Relaxed structures: P42/mnm RuO2(110) on Pnma NiSi(111)

4 cells of RuO2(110) on 2 of NiSi(111), with [001] along [1-10]; the film is strained by +0.6% and −4.0% in the plane and +1.0% along its normal. The learned potential PET-MAD placed the film on the substrate, for up to three pairs of terminations. DFT then relaxed up to 6 Å on each side of the interface, with the rest of the substrate held and the rest of the film rigid, and the same atoms of each slab alone.

The interface (40 Ni, 64 O, 32 Ru and 40 Si atoms), relaxed in r2SCAN+rVV10:
176
Lattice="6.0976 0 0 2.4637 12.4527 0 0 0 38.4" pbc="T T F"
Ni 1.601 3.507 6.927
Ni 5.882 9.733 6.927
Ni 2.669 1.095 7.324
Ni 6.949 7.321 7.324
Si 4.823 1.474 7.687
Si 3.006 7.7 7.687
Si 3.239 4.412 8.041
Si 6.86 5.252 7.987
Si 7.52 10.638 8.041
Si 5.043 11.479 7.987
Ni 4.702 6.112 8.055
Ni 2.885 12.338 8.055
Ni 5.396 3.598 8.343
Ni 3.579 9.825 8.343
Si 1.026 2.068 8.479
Si 5.306 8.295 8.479
Ni 3.312 2.448 9.28
Ni 7.593 8.675 9.28
Ni 2.393 6.184 9.408
Ni 6.674 12.41 9.408
Si 0.337 0.284 10.245
Si 4.617 6.51 10.245
Ni 6.358 5.004 10.383
Ni 4.541 11.231 10.383
Si 4.96 3.248 10.58
Si 2.504 4.221 10.573
Si 3.143 9.474 10.58
Si 6.785 10.447 10.573
Ni 1.095 2.46 10.753
Ni 5.375 8.687 10.753
Si 2.808 0.916 10.943
Si 7.089 7.143 10.943
Ni 5.029 1.247 11.698
Ni 3.212 7.473 11.698
Ni 4.19 4.987 11.967
Ni 2.373 11.213 11.967
Si 6.433 5.287 12.672
Si 4.616 11.514 12.672
Ni 2.044 3.76 12.883
Ni 6.324 9.986 12.883
Si 0.635 1.997 13.027
Si 4.916 8.223 13.027
Si 4.292 3 13.086
Si 2.475 9.226 13.086
Ni 2.884 1.237 13.229
Ni 7.164 7.463 13.229
Si 2.747 5.92 13.433
Si 7.055 12.154 13.482
Ni 5.002 6.233 14.121
Ni 0.768 0.004 14.22
Ni 6.009 3.768 14.391
Ni 4.188 9.979 14.485
Si 2.128 4.056 15.156
Si 6.427 10.378 15.229
Ni 3.853 2.496 15.363
Ni 2.029 8.77 15.437
Si 6.106 1.772 15.495
Si 6.668 7.074 15.486
Si 4.211 7.947 15.509
Si 2.441 0.748 15.647
Ni 2.777 6.208 15.674
Ni 4.66 0.015 15.769
Si 4.552 4.73 15.818
Si 2.811 10.941 16.027
Ni 6.774 5.102 16.604
Ni 5.86 8.856 16.799
Ni 1.59 2.668 16.924
Ni 5.13 11.357 17.052
Ni 5.448 1.642 17.59
Si 3.746 3.118 17.564
Ni 3.674 7.412 17.605
Si 1.821 8.943 17.831
Si 6.078 6.885 17.933
Si 1.394 0.567 18.036
Ni 4.628 5.148 18.013
Si 2.338 5.025 18.185
Ni 2.944 10.891 18.289
Si 7.023 12.035 18.369
Si 6.225 3.65 18.508
Si 4.743 9.466 18.706
O 7.334 7.63 18.975
O 4.646 1.047 19.314
O 4.202 7.976 19.421
O 1.648 1.231 19.515
O 5.762 9.601 20.136
O 6.065 3.277 20.18
O 3.062 3.339 20.516
Ru 1.54 4.629 20.473
Ru 7.303 10.839 20.542
Ru 4.521 4.628 20.612
O 6.048 5.793 20.703
Ru 4.14 10.833 20.729
Ru 6.184 1.391 20.836
Ru 3.16 1.452 20.805
O 3.026 5.846 20.783
Ru 5.882 7.664 20.777
O 2.655 9.552 20.803
O 5.675 12.004 20.762
Ru 2.786 7.695 20.866
O 2.661 12.021 20.996
O 1.628 1.543 22.017
O 4.669 1.542 22.014
O 7.368 7.641 22.035
O 4.38 7.72 22.005
O 1.462 4.44 22.604
O 4.539 4.444 22.623
O 7.221 10.657 22.618
O 4.23 10.656 22.694
O 0.105 0.144 23.884
O 3.156 0.147 23.885
Ru 1.611 1.369 23.934
Ru 4.662 1.373 23.943
Ru 2.982 4.47 23.868
Ru 6.047 4.472 23.863
O 2.853 6.37 23.892
O 5.892 6.367 23.902
Ru 4.354 7.595 23.941
O 2.805 8.8 23.948
Ru 2.675 10.689 23.895
Ru 5.749 10.702 23.891
O 3.119 2.583 23.957
O 6.167 2.585 23.957
Ru 7.396 7.587 23.954
O 5.863 8.809 23.966
O 1.461 4.472 25.168
O 4.509 4.472 25.168
O 4.217 10.699 25.168
O 7.266 10.699 25.168
O 1.607 1.359 25.85
O 4.656 1.359 25.85
O 4.363 7.585 25.85
O 7.412 7.585 25.85
Ru 3.131 1.359 27.088
Ru 6.18 1.359 27.088
O 3.002 3.264 27.106
O 6.05 3.264 27.106
Ru 1.462 4.473 27.127
Ru 4.51 4.473 27.127
O 2.97 5.679 27.109
O 6.019 5.679 27.109
Ru 2.838 7.585 27.088
Ru 5.887 7.585 27.088
O 2.709 9.49 27.106
O 5.758 9.49 27.106
Ru 4.218 10.7 27.127
Ru 7.267 10.7 27.127
O 2.678 11.906 27.109
O 5.726 11.906 27.109
O 1.607 1.359 28.325
O 4.656 1.359 28.325
O 4.363 7.585 28.325
O 7.412 7.585 28.325
O 1.461 4.469 29.073
O 4.509 4.469 29.073
O 4.217 10.695 29.073
O 7.266 10.695 29.073
Ru 1.605 1.359 30.196
Ru 4.654 1.359 30.196
Ru 4.361 7.585 30.196
Ru 7.41 7.585 30.196
O 0.096 0.165 30.348
O 3.144 0.165 30.348
O 2.852 6.391 30.348
O 5.901 6.391 30.348
O 3.112 2.553 30.354
O 6.161 2.553 30.354
Ru 2.981 4.471 30.386
Ru 6.03 4.471 30.386
O 2.82 8.779 30.354
O 5.869 8.779 30.354
Ru 2.689 10.698 30.386
Ru 5.737 10.698 30.386
O 1.455 4.476 31.509
O 4.504 4.476 31.509
O 4.211 10.703 31.509
O 7.26 10.703 31.509

The strained slab of P42/mnm RuO2(110) alone (64 O and 32 Ru atoms), relaxed in r2SCAN+rVV10:
96
Lattice="6.0976 0 0 2.4637 12.4527 0 0 0 25.6" pbc="T T F"
O 1.593 1.345 6.799
O 4.642 1.345 6.799
O 4.35 7.572 6.8
O 7.399 7.572 6.798
Ru 3.118 1.342 7.906
Ru 6.167 1.342 7.906
Ru 2.825 7.568 7.906
Ru 5.875 7.568 7.906
O 2.992 3.261 7.983
O 6.041 3.261 7.983
O 2.953 5.649 7.981
O 6.002 5.649 7.981
O 2.699 9.487 7.984
O 5.748 9.487 7.984
O 2.661 11.876 7.981
O 5.71 11.876 7.981
Ru 1.448 4.455 8.135
Ru 4.497 4.455 8.135
Ru 4.205 10.681 8.135
Ru 7.253 10.681 8.135
O 1.593 1.341 9.241
O 4.642 1.341 9.241
O 4.35 7.567 9.241
O 7.398 7.567 9.241
O 1.448 4.457 9.992
O 4.497 4.457 9.992
O 4.204 10.683 9.992
O 7.253 10.683 9.992
O 0.088 0.132 11.194
O 3.137 0.132 11.194
Ru 1.594 1.343 11.168
Ru 4.643 1.343 11.168
O 3.1 2.554 11.194
O 6.148 2.554 11.194
Ru 2.972 4.456 11.232
Ru 6.021 4.456 11.232
O 2.845 6.358 11.194
O 5.894 6.358 11.194
Ru 4.35 7.569 11.168
Ru 7.399 7.57 11.169
O 2.807 8.78 11.194
O 5.856 8.78 11.194
Ru 2.68 10.683 11.232
Ru 5.728 10.683 11.232
O 1.448 4.456 12.46
O 4.497 4.456 12.46
O 4.204 10.683 12.46
O 7.253 10.683 12.46
O 1.594 1.343 13.142
O 4.643 1.343 13.142
O 4.351 7.569 13.142
O 7.399 7.569 13.142
Ru 3.118 1.343 14.38
Ru 6.167 1.343 14.38
O 2.989 3.248 14.398
O 6.038 3.248 14.398
Ru 1.449 4.457 14.419
Ru 4.498 4.457 14.419
O 2.957 5.663 14.4
O 6.006 5.663 14.4
Ru 2.825 7.569 14.38
Ru 5.874 7.569 14.38
O 2.696 9.474 14.398
O 5.745 9.474 14.398
Ru 4.205 10.684 14.419
Ru 7.254 10.684 14.419
O 2.665 11.89 14.4
O 5.714 11.89 14.4
O 1.594 1.343 15.617
O 4.643 1.343 15.617
O 4.35 7.569 15.617
O 7.399 7.569 15.617
O 1.448 4.453 16.365
O 4.497 4.453 16.365
O 4.204 10.679 16.365
O 7.253 10.679 16.365
Ru 1.592 1.343 17.488
Ru 4.641 1.343 17.488
Ru 4.348 7.569 17.488
Ru 7.397 7.569 17.488
O 0.083 0.149 17.64
O 3.131 0.149 17.64
O 3.1 2.537 17.646
O 6.148 2.537 17.646
O 2.839 6.375 17.64
O 5.888 6.375 17.64
O 2.807 8.763 17.646
O 5.856 8.763 17.646
Ru 2.968 4.455 17.677
Ru 6.017 4.455 17.677
Ru 2.676 10.682 17.677
Ru 5.725 10.682 17.677
O 1.442 4.46 18.801
O 4.491 4.46 18.801
O 4.198 10.686 18.801
O 7.247 10.686 18.801

The interface (40 Ni, 64 O, 32 Ru and 40 Si atoms), relaxed in r2SCAN+rVV10:
176
Lattice="6.0976 0 0 2.4637 12.4527 0 0 0 38.4" pbc="T T F"
Ni 2.74 0.942 7.008
Ni 7.02 7.168 7.008
Si 4.907 1.406 7.297
Si 3.09 7.633 7.297
Si 6.986 5.046 7.483
Si 5.169 11.272 7.483
Si 3.219 4.424 7.626
Ni 4.796 6.068 7.616
Si 7.499 10.65 7.626
Ni 2.979 12.294 7.616
Ni 5.401 3.553 7.879
Ni 3.584 9.779 7.879
Si 1.106 2.139 7.953
Si 5.387 8.365 7.953
Ni 3.313 2.45 8.815
Ni 7.594 8.677 8.815
Ni 2.422 6.186 9.025
Ni 6.703 12.412 9.025
Si 0.356 0.308 9.776
Si 4.637 6.534 9.776
Ni 6.357 5 9.922
Ni 4.54 11.226 9.922
Si 4.959 3.247 10.134
Si 2.502 4.207 10.138
Si 3.142 9.473 10.134
Si 6.783 10.433 10.138
Ni 1.093 2.459 10.306
Ni 5.373 8.685 10.306
Si 2.802 0.918 10.496
Si 7.083 7.145 10.496
Ni 5.034 1.245 11.249
Ni 3.217 7.471 11.249
Ni 4.192 4.991 11.513
Ni 2.376 11.217 11.513
Si 6.433 5.287 12.22
Si 4.616 11.514 12.22
Ni 2.044 3.76 12.431
Ni 6.324 9.986 12.431
Si 0.635 1.997 12.575
Si 4.292 3 12.634
Si 4.916 8.223 12.575
Si 2.475 9.226 12.634
Ni 2.884 1.237 12.777
Ni 7.164 7.463 12.777
Si 2.776 5.936 12.988
Si 7.056 12.162 12.988
Ni 0.739 0.013 13.727
Ni 5.044 6.237 13.703
Ni 6.002 3.755 13.963
Ni 4.169 10.016 13.956
Si 6.424 10.254 14.732
Si 2.088 4.104 14.807
Ni 3.807 2.548 14.881
Si 4.363 8.017 15.009
Ni 2.082 8.748 14.991
Si 2.422 0.778 15.068
Si 6.76 6.967 15.105
Si 6.051 1.776 15.153
Ni 2.887 6.234 15.23
Ni 4.66 0.015 15.266
Si 4.612 4.702 15.411
Si 2.748 10.931 15.489
Ni 4.979 11.218 16.228
Ni 1.646 2.488 16.487
Ni 6.865 5.122 16.488
Ni 6.022 8.762 16.515
Ni 3.832 7.669 17.093
Si 3.877 2.84 17.236
Si 2.132 9.049 17.309
Ni 5.68 1.297 17.435
Si 1.772 0.521 17.545
Ni 4.433 5.082 17.515
Si 6.636 12.05 17.552
Si 5.848 6.829 17.73
Ni 2.739 11.28 17.739
Si 2.411 6.162 17.827
Si 6.101 3.49 18.041
Si 4.534 9.622 18.092
Ni 2.252 3.971 18.256
Ni 6.766 10.103 18.579
O 3.036 0.346 18.711
O 5.823 0.394 19.294
O 2.428 6.614 19.424
O 5.638 6.658 19.358
O 6.853 10.892 20.332
O 4.243 2.305 20.484
Ru 5.786 3.496 20.464
O 4.225 4.707 20.536
Ru 5.28 9.7 20.517
Ru 4.268 0.411 20.579
O 1.205 2.259 20.593
Ru 2.717 3.486 20.596
O 6.89 8.508 20.634
O 3.789 10.985 20.615
Ru 1.26 0.397 20.72
O 1.147 4.742 20.664
Ru 4.026 6.576 20.733
O 3.828 8.439 20.716
Ru 2.335 9.697 20.666
Ru 7.072 6.609 20.776
O 2.787 0.403 21.9
O 5.761 0.387 21.855
O 2.512 6.584 21.95
O 5.528 6.594 21.953
O 2.625 3.542 22.571
O 5.672 3.521 22.569
O 2.303 9.754 22.587
O 5.351 9.755 22.557
Ru 2.764 0.419 23.836
Ru 5.805 0.416 23.821
O 1.214 1.631 23.805
O 4.265 1.638 23.819
Ru 1.085 3.533 23.807
Ru 4.153 3.534 23.801
O 3.979 7.862 23.843
O 7.029 7.857 23.83
Ru 3.849 9.761 23.815
Ru 6.879 9.754 23.806
O 6.765 11.648 23.827
O 3.719 11.656 23.815
O 4.021 5.423 23.861
O 7.064 5.427 23.856
Ru 2.481 6.641 23.857
Ru 5.522 6.643 23.865
O 2.613 3.529 25.083
O 5.662 3.529 25.083
O 2.32 9.756 25.083
O 5.369 9.756 25.083
O 2.76 0.415 25.766
O 5.808 0.415 25.766
O 2.467 6.642 25.766
O 5.516 6.642 25.766
Ru 1.234 0.415 27.004
Ru 4.283 0.415 27.004
O 1.105 2.321 27.022
O 4.154 2.321 27.022
Ru 2.614 3.53 27.042
Ru 5.663 3.53 27.042
O 1.074 4.736 27.024
O 4.122 4.736 27.024
Ru 3.991 6.642 27.004
Ru 7.039 6.642 27.004
O 3.861 8.547 27.022
O 6.91 8.547 27.022
Ru 2.321 9.756 27.042
Ru 5.37 9.756 27.042
O 3.83 10.963 27.024
O 6.879 10.963 27.024
O 2.759 0.416 28.241
O 5.808 0.416 28.241
O 2.466 6.642 28.241
O 5.515 6.642 28.241
O 2.613 3.526 28.989
O 5.662 3.526 28.989
O 2.32 9.752 28.989
O 5.369 9.752 28.989
Ru 2.757 0.416 30.111
Ru 5.806 0.416 30.111
Ru 2.465 6.642 30.111
Ru 5.514 6.642 30.111
O 1.216 1.61 30.269
O 4.265 1.61 30.269
Ru 1.085 3.528 30.301
Ru 4.133 3.528 30.301
O 4.004 5.448 30.264
O 7.053 5.448 30.264
O 3.972 7.836 30.269
O 7.021 7.836 30.269
Ru 3.841 9.755 30.301
Ru 6.89 9.755 30.301
O 3.711 11.674 30.264
O 6.76 11.674 30.264
O 2.607 3.533 31.425
O 5.656 3.533 31.425
O 2.315 9.759 31.425
O 5.363 9.759 31.425

The interface (40 Ni, 64 O, 32 Ru and 40 Si atoms), relaxed in r2SCAN+rVV10:
176
Lattice="6.0976 0 0 2.4637 12.4527 0 0 0 38.4" pbc="T T F"
Si 3.081 2.707 6.983
Si 7.362 8.934 6.983
Si 0.781 0.235 7.163
Ni 4.714 1.145 7.175
Si 1.303 5.717 7.152
Si 5.062 6.461 7.163
Ni 2.897 7.371 7.175
Si 5.584 11.944 7.152
Ni 3.524 4.868 7.424
Ni 7.805 11.094 7.424
Si 5.37 3.432 7.554
Si 3.553 9.659 7.554
Ni 1.428 3.71 8.291
Ni 5.708 9.936 8.291
Ni 2.388 1.226 8.611
Ni 6.668 7.452 8.611
Si 4.646 1.576 9.355
Si 2.829 7.802 9.355
Ni 0.241 0.023 9.523
Ni 4.521 6.249 9.523
Si 3.125 4.47 9.67
Si 6.778 5.456 9.706
Si 7.406 10.696 9.67
Si 4.961 11.682 9.706
Ni 5.377 3.718 9.921
Ni 3.56 9.944 9.921
Si 0.983 2.192 10.068
Si 5.264 8.418 10.068
Ni 3.217 2.489 10.841
Ni 7.498 8.715 10.841
Ni 4.185 0.007 11.076
Ni 2.368 6.234 11.076
Si 0.335 0.31 11.803
Si 4.616 6.536 11.803
Ni 6.324 5.009 12.014
Ni 4.508 11.235 12.014
Si 4.916 3.246 12.157
Si 2.475 4.249 12.217
Si 3.099 9.472 12.157
Si 6.756 10.476 12.217
Ni 1.067 2.486 12.36
Ni 5.347 8.712 12.36
Si 2.776 0.959 12.571
Si 7.056 7.185 12.571
Ni 5.023 1.255 13.266
Ni 3.21 7.496 13.278
Ni 4.196 5.01 13.559
Ni 2.381 11.223 13.558
Si 6.395 5.345 14.347
Si 4.596 11.544 14.314
Ni 2.001 3.771 14.459
Ni 6.306 9.996 14.468
Si 0.588 2.006 14.697
Si 4.238 3.001 14.676
Si 4.892 8.226 14.706
Si 2.464 9.227 14.724
Ni 2.854 1.248 14.849
Ni 7.133 7.482 14.896
Si 2.77 5.961 14.979
Si 7.074 12.209 14.977
Ni 0.795 0.06 15.916
Ni 5.9 3.755 15.969
Ni 5.009 6.288 15.96
Ni 4.151 10.035 16.056
Si 2.043 4.117 16.722
Si 6.454 10.371 16.683
Ni 3.874 2.662 16.941
Ni 2.026 8.878 16.971
Ni 4.627 0.168 17.125
Ni 2.626 6.403 17.106
Si 2.442 1.009 17.204
Si 4.157 8.061 17.256
Si 6.049 1.877 17.405
Si 6.605 7.307 17.431
Si 2.661 10.998 17.581
Si 4.205 4.775 17.711
Ni 6.452 5.172 17.799
Ni 5.044 11.425 17.988
Ni 1.72 2.627 18.488
Ni 5.732 9.102 18.497
O 3.079 11.119 19.172
O 3.666 4.882 19.284
O 6.189 10.895 19.362
O 6.595 4.846 19.546
O 2.115 2.892 20.385
O 4.888 9.091 20.384
O 5.17 0.435 20.617
O 2.136 0.462 20.646
Ru 0.564 1.649 20.565
O 5.138 2.88 20.573
Ru 6.468 7.867 20.62
O 1.873 9.103 20.566
Ru 3.648 1.654 20.663
Ru 2.061 4.822 20.673
Ru 5.092 4.778 20.727
O 1.898 6.695 20.69
O 4.946 6.678 20.682
Ru 3.398 7.883 20.687
Ru 4.675 11.031 20.687
Ru 7.738 10.994 20.663
O 3.543 4.764 21.933
O 6.64 4.758 21.923
O 3.171 11.02 21.91
O 6.221 10.988 21.886
O 0.625 1.73 22.538
O 3.659 1.728 22.564
O 3.383 7.969 22.579
O 6.428 7.978 22.563
Ru 2.137 1.728 23.807
Ru 5.198 1.74 23.808
O 5.077 3.628 23.843
Ru 3.534 4.841 23.848
Ru 6.59 4.841 23.845
O 1.992 6.063 23.817
O 5.041 6.057 23.812
Ru 1.849 7.966 23.819
Ru 4.905 7.959 23.821
O 4.751 9.852 23.84
O 7.802 9.856 23.842
Ru 3.205 11.068 23.837
Ru 6.256 11.069 23.829
O 4.715 12.282 23.805
O 7.761 12.289 23.808
O 2.033 3.622 23.858
O 0.619 1.728 25.082
O 3.667 1.728 25.082
O 3.375 7.954 25.082
O 6.424 7.954 25.082
O 3.521 4.84 25.765
O 6.57 4.84 25.765
O 3.229 11.066 25.765
O 6.278 11.066 25.765
O 2.16 0.519 27.021
O 5.208 0.519 27.021
Ru 0.62 1.729 27.041
Ru 3.668 1.729 27.041
O 2.128 2.935 27.023
O 5.177 2.935 27.023
Ru 1.996 4.84 27.003
Ru 5.045 4.84 27.003
O 1.867 6.746 27.021
O 4.916 6.746 27.021
Ru 3.376 7.955 27.041
Ru 6.425 7.955 27.041
O 1.836 9.161 27.023
O 4.884 9.161 27.023
Ru 4.753 11.066 27.003
Ru 7.801 11.066 27.003
O 3.521 4.841 28.24
O 6.57 4.841 28.24
O 3.228 11.067 28.24
O 6.277 11.067 28.24
O 0.619 1.724 28.988
O 3.667 1.724 28.988
O 3.375 7.951 28.988
O 6.424 7.951 28.988
Ru 3.519 4.841 30.11
Ru 6.568 4.841 30.11
Ru 3.227 11.067 30.11
Ru 6.276 11.067 30.11
Ru 2.139 1.727 30.3
Ru 5.188 1.727 30.3
O 2.01 3.647 30.263
O 5.059 3.647 30.263
O 1.978 6.035 30.268
O 5.027 6.035 30.268
Ru 1.847 7.953 30.3
Ru 4.895 7.953 30.3
O 4.766 9.873 30.263
O 7.815 9.873 30.263
O 4.734 12.261 30.268
O 7.783 12.261 30.268
O 0.613 1.731 31.424
O 3.662 1.731 31.424
O 3.369 7.958 31.424
O 6.418 7.958 31.424
